Relaxed structures from a DFT study of one added water molecule (whole or as two hydroxyls) in amorphous In-Ga-Zn oxide (In:Ga:Zn = 2:3:1)

They can include metastable forms and reference structures, such as a clean host or a free molecule. Learned potentials proposed many of the starting structures, and made any amorphous part.

A periodic cell (Ga36H2In24O103Zn12), relaxed in r2SCAN:
177
Lattice="12.983 0 0 0 12.983 0 0 0 12.983" pbc="T T T"
Ga 8.895 4.436 0.026
O 12.859 4.492 0.017
O 2.949 11.514 0.046
Ga 4.906 11.875 0.149
In 2.113 9.606 0.207
Ga 9.974 8.956 0.535
O 5.392 9.913 0.547
O 6.697 12.209 0.46
In 7.56 1.05 0.728
Zn 1.54 3.529 0.842
Ga 6.145 6.174 0.786
Ga 4.853 3.252 0.889
O 0.32 12.83 0.949
Ga 11.754 5.578 0.969
Zn 7.292 10.474 0.989
O 12.533 7.248 1.1
O 11.636 2.165 1.189
O 8.753 3.08 1.287
In 2.378 0.025 1.391
O 4.425 0.272 1.414
O 11.208 9.851 1.617
O 5.802 4.671 1.763
O 9.335 0.217 1.877
O 6.312 7.557 1.934
O 3.091 8.809 1.881
O 0.727 9.981 1.939
Zn 12.224 11.463 1.939
Ga 10.091 1.931 2.04
In 2.071 6.784 1.971
O 9.272 8.009 1.964
Ga 4.905 8.749 1.977
O 1.661 1.873 2.195
Ga 12.841 1.394 2.31
O 1.445 4.793 2.357
Ga 12.338 8.556 2.424
O 4.257 2.785 2.577
O 6.869 1.649 2.68
O 11.443 5.198 2.731
Ga 5.192 1.006 2.924
O 7.873 10.594 2.874
O 3.711 6.534 3.222
In 7.786 3.433 3.32
O 2.515 11.851 3.321
Ga 9.139 12.007 3.259
O 12.164 12.978 3.299
O 0.813 7.75 3.406
Ga 9.421 9.149 3.41
Ga 0.029 4.595 3.49
O 8.385 5.406 3.465
Zn 7.181 6.931 3.549
Ga 1.726 10.139 3.482
In 4.683 4.738 3.598
O 5.299 9.241 3.728
O 9.689 2.457 3.757
O 12.66 2.812 3.828
O 5.46 12.146 3.797
Zn 2.583 2.333 3.907
In 10.154 6.324 3.996
O 11.148 8.223 3.965
Ga 6.423 10.639 4.038
O 10.212 10.72 4.003
O 4.079 1.11 4.492
H 0.194 2.438 4.595
O 8.373 8.109 4.638
Ga 3.79 12.233 4.603
O 0.321 10.73 4.706
O 8.505 12.922 4.729
O 6.253 3.775 4.795
O 5.768 6.354 4.904
In 4.139 7.836 4.901
O 2.541 9.244 4.882
O 3.433 3.798 5.091
O 0.465 5.49 5.056
Ga 9.708 1.289 5.173
Ga 1.004 7.355 5.177
In 0.015 12.795 5.231
Zn 11.584 9.871 5.261
O 1.281 1.544 5.403
O 10.809 5.299 5.687
O 6.991 10.601 5.791
O 11.116 0.444 5.994
In 5.152 2.294 5.965
O 2.571 6.811 6.037
Ga 7.534 12.306 6.237
O 8.915 2.491 6.318
Ga 2.812 5.013 6.338
Ga 6.3 5.178 6.332
In 7.148 8.421 6.342
O 0.076 8.526 6.296
O 3.44 11.665 6.298
O 6.468 0.79 6.564
Ga 10.025 3.912 6.614
Ga 12.605 4.839 6.581
In 1.621 10.211 6.563
O 5.063 8.52 6.726
O 10.691 10.595 6.908
O 11.748 3.262 7.015
Ga 1.76 2.182 7.098
O 0.554 11.895 7.114
O 1.502 4.053 7.217
O 7.342 6.476 7.181
O 3.573 1.657 7.297
O 4.392 5.428 7.33
O 6.241 3.521 7.395
Ga 10.59 12.369 7.466
O 8.748 12.682 7.59
O 12.858 6.163 7.846
Zn 4.609 10.19 7.822
Ga 3.774 12.853 7.769
O 10.485 7.914 7.915
Ga 12.311 7.917 7.9
In 7.803 1.704 8.003
O 9.331 4.7 8.04
Zn 9.12 6.565 8.118
O 8.06 9.133 8.113
O 2.796 9.316 8.085
Ga 9.851 9.62 8.209
O 5.294 11.935 8.319
In 4.078 7.405 8.363
O 0.83 1.546 8.532
O 11.645 0.016 8.822
In 11.764 2.151 8.822
Ga 0.668 12.659 8.821
In 5.047 4.22 9.003
O 2.579 12.336 9.026
O 12.865 9.202 9.097
O 9.56 2.112 9.216
O 5.294 9.071 9.38
In 0.665 5.417 9.613
Ga 7.115 9.424 9.645
O 6.745 1.122 9.732
O 2.321 6.988 9.676
Zn 8.907 4.156 9.761
O 10.092 10.428 9.807
O 4.953 6.166 9.939
In 1.803 9.032 9.938
Ga 6.075 12.404 9.947
O 12.295 3.85 9.954
O 6.912 4.182 10.116
O 9.08 6.299 10.19
O 4.32 2.818 10.279
O 7.37 11.127 10.283
O 2.199 4.469 10.6
O 0.673 11.989 10.619
In 6.984 6.211 10.766
O 12.287 6.567 10.767
In 11.879 10.081 10.861
Ga 9.648 1.764 11.042
Zn 6.165 2.491 10.973
Zn 2.804 12.225 10.975
O 7.131 8.278 11.108
O 11.494 1.711 11.239
Ga 10.506 6.717 11.268
O 4.832 12.09 11.263
Ga 2.766 2.824 11.356
O 3.241 9.33 11.402
In 9.133 11.52 11.434
O 9.32 3.491 11.529
In 3.297 6.002 11.506
In 5.174 8.833 11.634
Ga 12.505 3.269 11.685
O 0.602 9.275 11.771
O 8.707 0.544 11.944
H 4.108 0.942 11.903
O 10.755 8.421 11.938
In 12.627 0.162 12.013
O 3.148 1.048 11.961
O 1.033 2.286 12.092
O 11.162 11.649 12.052
Zn 0.204 7.4 12.238
O 4.948 6.869 12.545
O 7.487 5.562 12.709
O 6.077 2.337 12.863
O 3.383 3.886 12.917
O 10.249 5.72 12.905
O 2.036 6.995 12.873
O 8.734 10.114 12.877

A periodic cell (Ga36H2In24O103Zn12), relaxed in HSE06:
177
Lattice="12.983 0 0 0 12.983 0 0 0 12.983" pbc="T T T"
Ga 8.873 4.426 0.032
O 12.84 4.482 0.036
O 2.939 11.526 0.054
Ga 4.884 11.895 0.139
In 2.106 9.629 0.205
O 6.669 12.235 0.448
Ga 9.959 8.992 0.544
O 5.391 9.922 0.538
In 7.565 1.046 0.716
Zn 1.569 3.54 0.841
Ga 6.133 6.178 0.786
Ga 4.879 3.256 0.885
O 0.309 12.83 0.935
Ga 11.737 5.561 0.978
Zn 7.285 10.509 0.979
O 12.485 7.24 1.091
O 11.622 2.167 1.232
O 8.753 3.085 1.303
In 2.361 0.013 1.41
O 4.399 0.273 1.42
O 11.231 9.846 1.606
O 5.809 4.677 1.767
O 3.099 8.777 1.829
O 9.322 0.221 1.898
O 6.293 7.549 1.939
O 9.229 8.054 1.946
O 0.74 9.978 1.948
In 2.091 6.78 1.976
Ga 4.905 8.755 1.963
Zn 12.243 11.457 1.964
Ga 10.077 1.929 2.066
O 1.663 1.854 2.207
Ga 12.844 1.398 2.319
O 1.451 4.797 2.36
Ga 12.326 8.537 2.415
O 4.266 2.793 2.567
O 6.866 1.657 2.654
O 11.449 5.189 2.742
Ga 5.194 1.013 2.909
O 7.843 10.614 2.874
O 3.716 6.525 3.222
In 7.783 3.438 3.31
O 2.506 11.858 3.33
Ga 9.115 11.998 3.264
O 12.201 12.972 3.308
O 0.799 7.734 3.387
Ga 9.395 9.13 3.419
Ga 0.039 4.59 3.489
O 8.4 5.408 3.484
Zn 7.186 6.929 3.549
Ga 1.702 10.162 3.501
In 4.689 4.735 3.595
O 5.272 9.247 3.718
O 9.663 2.452 3.779
O 12.678 2.812 3.837
O 5.452 12.148 3.789
Zn 2.605 2.332 3.906
In 10.177 6.28 4.025
O 11.118 8.193 3.953
Ga 6.401 10.637 4.038
O 10.192 10.701 3.983
O 4.109 1.122 4.492
H 0.217 2.433 4.591
O 8.324 8.14 4.643
Ga 3.793 12.249 4.594
O 0.305 10.732 4.714
O 8.511 12.915 4.742
O 6.267 3.768 4.773
O 5.753 6.343 4.899
In 4.129 7.834 4.891
O 2.523 9.244 4.874
O 3.453 3.813 5.088
O 0.426 5.501 5.054
Ga 9.703 1.284 5.19
Ga 0.989 7.351 5.158
In 0.022 12.799 5.24
Zn 11.565 9.87 5.25
O 1.29 1.529 5.396
O 10.803 5.279 5.716
O 6.967 10.614 5.79
O 11.117 0.426 5.984
In 5.183 2.303 5.966
O 2.559 6.806 5.987
Ga 7.532 12.305 6.238
Ga 2.823 5.024 6.331
Ga 6.305 5.195 6.316
In 7.124 8.431 6.346
O 0.076 8.513 6.295
O 3.441 11.669 6.28
O 8.945 2.465 6.373
O 6.504 0.812 6.584
Ga 12.625 4.826 6.595
In 1.619 10.205 6.558
Ga 10.036 3.899 6.657
O 5.046 8.517 6.72
O 10.691 10.588 6.908
O 11.756 3.264 7.049
Ga 1.779 2.184 7.076
O 0.555 11.88 7.11
O 1.505 4.047 7.17
O 7.353 6.488 7.15
O 3.588 1.658 7.266
O 6.2 3.583 7.365
O 4.351 5.479 7.359
Ga 10.614 12.36 7.463
O 8.765 12.652 7.586
Ga 3.784 12.86 7.739
Zn 4.589 10.199 7.822
O 12.862 6.146 7.871
O 10.483 7.906 7.9
Ga 12.307 7.897 7.89
In 7.862 1.635 8.04
O 9.335 4.695 8.067
Zn 9.111 6.556 8.123
O 8.045 9.13 8.104
O 2.774 9.324 8.091
Ga 9.837 9.604 8.187
O 5.297 11.945 8.306
In 4.072 7.425 8.378
O 0.843 1.547 8.5
O 11.665 0.023 8.812
In 11.794 2.147 8.835
Ga 0.694 12.669 8.807
In 5.055 4.271 8.991
O 2.596 12.343 8.986
O 12.852 9.155 9.119
O 9.595 2.093 9.247
O 5.282 9.09 9.378
Ga 7.103 9.433 9.635
O 6.756 1.115 9.741
In 0.647 5.425 9.653
O 2.319 7.004 9.68
Zn 8.889 4.153 9.78
O 10.071 10.387 9.794
O 4.963 6.199 9.942
In 1.794 9.03 9.946
Ga 6.064 12.402 9.941
O 12.332 3.818 9.985
O 6.904 4.214 10.11
O 9.067 6.299 10.207
O 4.334 2.869 10.251
O 7.37 11.135 10.262
O 2.211 4.505 10.601
O 0.742 12.059 10.615
In 6.979 6.227 10.784
O 12.267 6.558 10.799
In 11.819 9.954 10.864
Zn 2.801 12.292 10.949
Zn 6.164 2.519 10.955
Ga 9.688 1.761 11.072
O 7.107 8.292 11.094
O 11.531 1.69 11.292
Ga 10.487 6.689 11.298
O 4.824 12.076 11.251
Ga 2.804 2.866 11.359
O 3.226 9.287 11.418
In 9.135 11.513 11.401
O 9.291 3.471 11.543
In 3.3 6.034 11.498
In 5.165 8.843 11.638
Ga 12.551 3.242 11.715
H 4.157 0.972 11.829
O 0.595 9.272 11.775
O 3.204 1.078 11.905
O 10.708 8.4 11.95
In 12.603 0.081 12.004
O 8.751 0.527 11.956
O 11.168 11.581 11.989
O 1.106 2.336 12.132
Zn 0.219 7.384 12.259
O 4.955 6.877 12.534
O 7.473 5.56 12.712
O 6.1 2.345 12.853
O 3.427 3.906 12.913
O 10.231 5.694 12.919
O 2.027 6.946 12.886
O 8.738 10.158 12.876

A periodic cell (Ga36H2In24O103Zn12), relaxed in r2SCAN:
177
Lattice="12.983 0 0 0 12.983 0 0 0 12.983" pbc="T T T"
O 0.013 4.517 0.049
O 10.302 5.669 0.017
Ga 8.898 4.444 0.089
Ga 4.812 12.13 0.084
In 2.076 9.739 0.188
O 6.61 12.335 0.417
O 5.317 10.028 0.526
Ga 9.886 9.024 0.583
In 7.613 1.088 0.784
Ga 6.213 6.318 0.813
Ga 5.029 3.414 0.882
O 0.255 12.71 0.925
Zn 1.763 3.527 1.009
Ga 11.841 5.517 1.024
Zn 7.192 10.606 0.997
O 12.575 7.227 1.114
O 4.277 0.486 1.325
O 11.719 2.324 1.373
O 8.793 3.105 1.361
In 2.236 12.974 1.51
O 11.181 9.865 1.64
O 5.912 4.822 1.825
O 9.357 0.262 1.922
O 3.064 8.923 1.883
O 0.698 9.993 1.912
In 2.098 6.875 1.964
O 6.314 7.695 1.971
O 9.2 8.05 1.988
Ga 4.89 8.878 1.988
Zn 12.188 11.501 2.047
Ga 10.137 1.963 2.104
O 1.701 1.85 2.28
O 1.56 4.886 2.376
Ga 12.325 8.561 2.403
O 4.286 2.938 2.495
Ga 12.858 1.689 2.648
O 6.834 1.704 2.703
O 11.559 5.205 2.803
Ga 5.088 1.178 2.856
O 7.821 10.681 2.877
O 3.724 6.606 3.24
O 12.178 0.112 3.343
O 2.505 11.79 3.301
Ga 9.112 12.03 3.289
In 7.795 3.467 3.361
O 0.817 7.803 3.41
Ga 9.424 9.158 3.44
O 8.441 5.432 3.539
Zn 7.235 6.965 3.533
Ga 1.724 10.065 3.454
Ga 0.174 4.643 3.563
In 4.645 4.771 3.598
O 5.404 12.239 3.695
O 9.721 2.488 3.822
O 5.231 9.352 3.751
O 11.135 8.223 3.965
Ga 6.369 10.75 4.045
O 10.21 10.745 4.003
O 0.141 2.913 4.064
In 10.241 6.286 4.058
Zn 2.26 2.368 4.163
O 4.026 1.21 4.456
Ga 3.759 12.327 4.54
O 8.369 8.155 4.667
O 0.308 10.716 4.653
O 6.238 3.808 4.815
O 8.513 12.95 4.769
O 5.809 6.398 4.909
In 4.186 7.859 4.92
O 2.483 9.158 4.905
O 3.426 3.803 5.118
O 0.562 5.58 5.125
Ga 9.723 1.301 5.218
Ga 1.106 7.435 5.196
Zn 11.598 9.864 5.278
In 12.965 12.773 5.256
O 1.506 1.164 5.616
O 10.91 5.241 5.729
O 6.948 10.656 5.792
In 5.147 2.299 5.978
O 11.113 0.451 6.055
O 2.64 6.828 6.128
O 3.447 11.634 6.198
Ga 6.324 5.181 6.319
In 7.135 8.418 6.332
O 0.078 8.525 6.314
Ga 7.532 12.329 6.272
O 8.968 2.507 6.386
Ga 2.831 5.013 6.371
O 6.485 0.823 6.59
Ga 12.705 4.79 6.593
In 1.638 10.22 6.56
Ga 10.118 3.892 6.696
O 5.075 8.53 6.756
O 10.631 10.594 6.891
Ga 1.799 2.115 7.142
O 11.826 3.243 7.137
O 0.364 11.738 7.114
O 1.538 3.979 7.22
O 7.371 6.463 7.185
O 3.63 1.637 7.434
O 6.284 3.518 7.408
O 4.427 5.409 7.357
Ga 10.58 12.355 7.495
O 8.743 12.696 7.637
Ga 3.738 12.773 7.674
O 12.876 6.11 7.907
O 10.463 7.885 7.852
Ga 12.295 7.857 7.875
Zn 4.596 10.172 7.859
In 7.85 1.738 8.033
O 9.424 4.687 8.116
Zn 9.116 6.536 8.141
O 8.008 9.148 8.099
O 2.782 9.267 8.066
Ga 9.81 9.581 8.162
In 4.038 7.391 8.35
O 5.27 11.941 8.312
O 0.902 1.424 8.611
O 2.512 12.046 8.815
Ga 0.598 12.492 8.783
In 11.823 2.126 8.916
O 11.643 12.97 8.872
In 5.165 4.27 9.03
O 12.801 9.126 9.114
O 9.661 2.097 9.317
O 5.266 9.091 9.416
Ga 7.096 9.456 9.643
O 6.789 1.168 9.741
H 1.934 1.393 9.666
In 0.649 5.427 9.709
O 2.333 7.042 9.747
Zn 8.982 4.165 9.839
O 9.977 10.322 9.8
H 3.532 1.475 9.886
O 4.995 6.209 9.947
In 1.762 9.063 9.927
Ga 6.035 12.485 9.924
O 12.52 3.7 10.124
O 7.007 4.253 10.14
O 9.114 6.301 10.236
O 7.269 11.165 10.318
O 2.693 1.286 10.361
O 4.51 2.937 10.427
O 2.315 4.543 10.526
O 0.738 11.915 10.583
In 7.021 6.285 10.799
O 12.27 6.573 10.833
Zn 2.819 11.953 10.813
In 11.739 9.841 10.858
Zn 6.344 2.541 11.029
Ga 9.778 1.766 11.147
O 7.127 8.349 11.126
O 4.721 12.38 11.208
O 3.218 9.64 11.328
O 11.64 1.636 11.434
Ga 2.879 3.013 11.383
Ga 10.5 6.662 11.38
In 9.068 11.513 11.402
In 3.379 6.057 11.52
O 9.352 3.476 11.607
In 5.137 8.935 11.639
O 0.573 9.258 11.772
Ga 12.733 3.133 11.88
O 8.785 0.543 11.997
O 10.647 8.379 12.016
O 11.091 11.472 11.982
In 12.579 12.86 12.017
Zn 0.275 7.369 12.275
O 1.393 2.349 12.364
O 5.004 6.98 12.55
O 7.541 5.639 12.745
O 6.275 2.494 12.91
O 3.562 4.044 12.894
O 2.129 7.099 12.861
O 8.662 10.197 12.927
O 2.882 11.691 12.966

A periodic cell (Ga36H2In24O103Zn12), relaxed in HSE06:
177
Lattice="12.983 0 0 0 12.983 0 0 0 12.983" pbc="T T T"
Ga 8.878 4.434 0.076
O 0.003 4.484 0.083
Ga 4.809 12.126 0.086
In 2.089 9.747 0.196
O 6.605 12.32 0.387
O 5.32 10.004 0.54
Ga 9.893 9.042 0.591
In 7.608 1.061 0.756
Ga 6.199 6.302 0.827
Ga 5.058 3.393 0.897
O 0.284 12.697 0.898
Zn 1.794 3.539 1.022
Ga 11.82 5.503 1.016
Zn 7.186 10.591 0.989
O 12.485 7.227 1.104
O 4.285 0.474 1.34
O 11.716 2.289 1.402
O 8.816 3.108 1.358
In 2.247 12.975 1.51
O 11.192 9.872 1.644
O 5.959 4.793 1.835
O 9.341 0.251 1.932
O 3.068 8.953 1.897
O 0.709 9.99 1.904
In 2.14 6.884 1.987
O 6.346 7.684 1.966
O 9.193 8.072 1.978
Ga 4.893 8.829 1.994
Zn 12.224 11.5 2.04
Ga 10.136 1.934 2.115
O 1.715 1.849 2.269
O 1.575 4.908 2.396
Ga 12.316 8.557 2.393
O 4.308 2.941 2.512
O 6.841 1.693 2.649
Ga 12.878 1.688 2.66
O 11.546 5.165 2.79
Ga 5.107 1.165 2.863
O 7.785 10.696 2.874
O 3.826 6.632 3.148
O 12.217 0.102 3.332
In 7.818 3.464 3.292
O 2.491 11.815 3.311
Ga 9.084 12.01 3.287
O 0.816 7.809 3.377
Ga 9.411 9.135 3.449
Ga 1.742 10.07 3.437
Ga 0.173 4.634 3.547
Zn 7.249 6.977 3.536
In 4.678 4.774 3.605
O 8.452 5.434 3.61
O 5.387 12.227 3.712
O 9.707 2.467 3.829
O 5.247 9.309 3.756
O 11.117 8.184 3.963
Ga 6.345 10.732 4.045
O 10.178 10.723 4.002
Zn 2.308 2.372 4.146
O 0.179 2.914 4.059
In 10.28 6.232 4.078
O 4.071 1.222 4.474
O 0.296 10.695 4.636
Ga 3.744 12.345 4.551
O 8.301 8.216 4.662
O 6.34 3.757 4.757
O 8.498 12.94 4.766
O 5.769 6.324 4.902
In 4.172 7.842 4.915
O 2.504 9.191 4.886
O 3.493 3.828 5.145
O 0.398 5.612 5.1
Ga 9.714 1.278 5.217
Ga 1.039 7.408 5.153
In 0.002 12.743 5.234
Zn 11.588 9.854 5.261
O 1.527 1.124 5.564
O 10.845 5.223 5.787
O 6.902 10.681 5.802
O 2.604 6.771 5.907
O 11.116 0.404 6.011
In 5.17 2.333 5.994
Ga 6.553 5.148 6.159
O 3.456 11.634 6.205
O 0.089 8.511 6.315
In 7.117 8.457 6.343
Ga 7.509 12.344 6.26
O 8.981 2.437 6.441
Ga 2.801 5.013 6.39
In 1.643 10.194 6.536
O 6.534 0.878 6.645
Ga 12.675 4.774 6.605
Ga 10.089 3.852 6.737
O 5.063 8.498 6.762
O 10.653 10.555 6.901
O 7.476 6.478 7.047
Ga 1.795 2.091 7.082
O 1.466 3.932 7.09
O 0.393 11.721 7.096
O 11.789 3.24 7.178
O 6.104 3.733 7.313
O 3.623 1.63 7.399
Ga 10.623 12.319 7.465
O 8.772 12.617 7.616
O 4.028 5.503 7.663
Ga 3.738 12.781 7.672
Zn 4.587 10.179 7.831
O 12.896 6.098 7.925
O 10.488 7.874 7.875
Ga 12.318 7.851 7.881
In 7.978 1.582 8.108
O 9.314 4.641 8.111
Zn 9.156 6.51 8.108
O 8.004 9.132 8.113
O 2.761 9.263 8.078
Ga 9.807 9.559 8.168
O 5.27 11.955 8.311
In 4.009 7.448 8.457
O 0.913 1.42 8.563
O 2.524 12.05 8.812
Ga 0.621 12.494 8.76
O 11.669 12.966 8.835
In 11.863 2.115 8.931
In 5.116 4.381 9.033
O 12.803 9.114 9.135
O 9.711 2.059 9.348
O 5.256 9.132 9.422
H 1.951 1.432 9.62
Ga 7.083 9.473 9.648
In 0.65 5.461 9.749
O 6.808 1.16 9.758
H 3.538 1.595 9.846
O 2.298 7.095 9.84
O 9.968 10.303 9.8
Zn 8.942 4.16 9.853
Ga 6.024 12.485 9.93
O 5.02 6.29 10.047
In 1.755 9.111 9.957
O 12.568 3.69 10.127
O 6.97 4.287 10.111
O 9.12 6.292 10.234
O 2.707 1.345 10.305
O 7.279 11.181 10.305
O 4.496 2.982 10.381
O 2.298 4.602 10.603
O 0.769 11.978 10.576
In 7.045 6.298 10.808
Zn 2.814 12.065 10.812
O 12.263 6.568 10.87
In 11.716 9.809 10.856
Zn 6.316 2.582 10.998
O 7.107 8.358 11.124
Ga 9.816 1.76 11.181
O 4.718 12.401 11.213
Ga 2.903 3.057 11.392
Ga 10.491 6.658 11.39
O 3.224 9.586 11.367
In 9.072 11.504 11.398
O 11.672 1.638 11.454
O 9.299 3.45 11.601
In 3.358 6.115 11.567
In 5.137 8.915 11.664
O 0.562 9.3 11.784
Ga 12.785 3.128 11.88
O 11.1 11.467 11.936
O 8.825 0.527 12.008
O 10.623 8.377 12.016
In 12.579 12.84 12.012
Zn 0.255 7.414 12.304
O 1.44 2.365 12.364
O 4.947 7.012 12.648
O 7.52 5.632 12.74
O 6.284 2.484 12.889
O 3.599 4.04 12.915
O 2.092 7.114 12.912
O 8.678 10.217 12.931
O 10.288 5.637 12.981
O 2.894 11.695 12.968
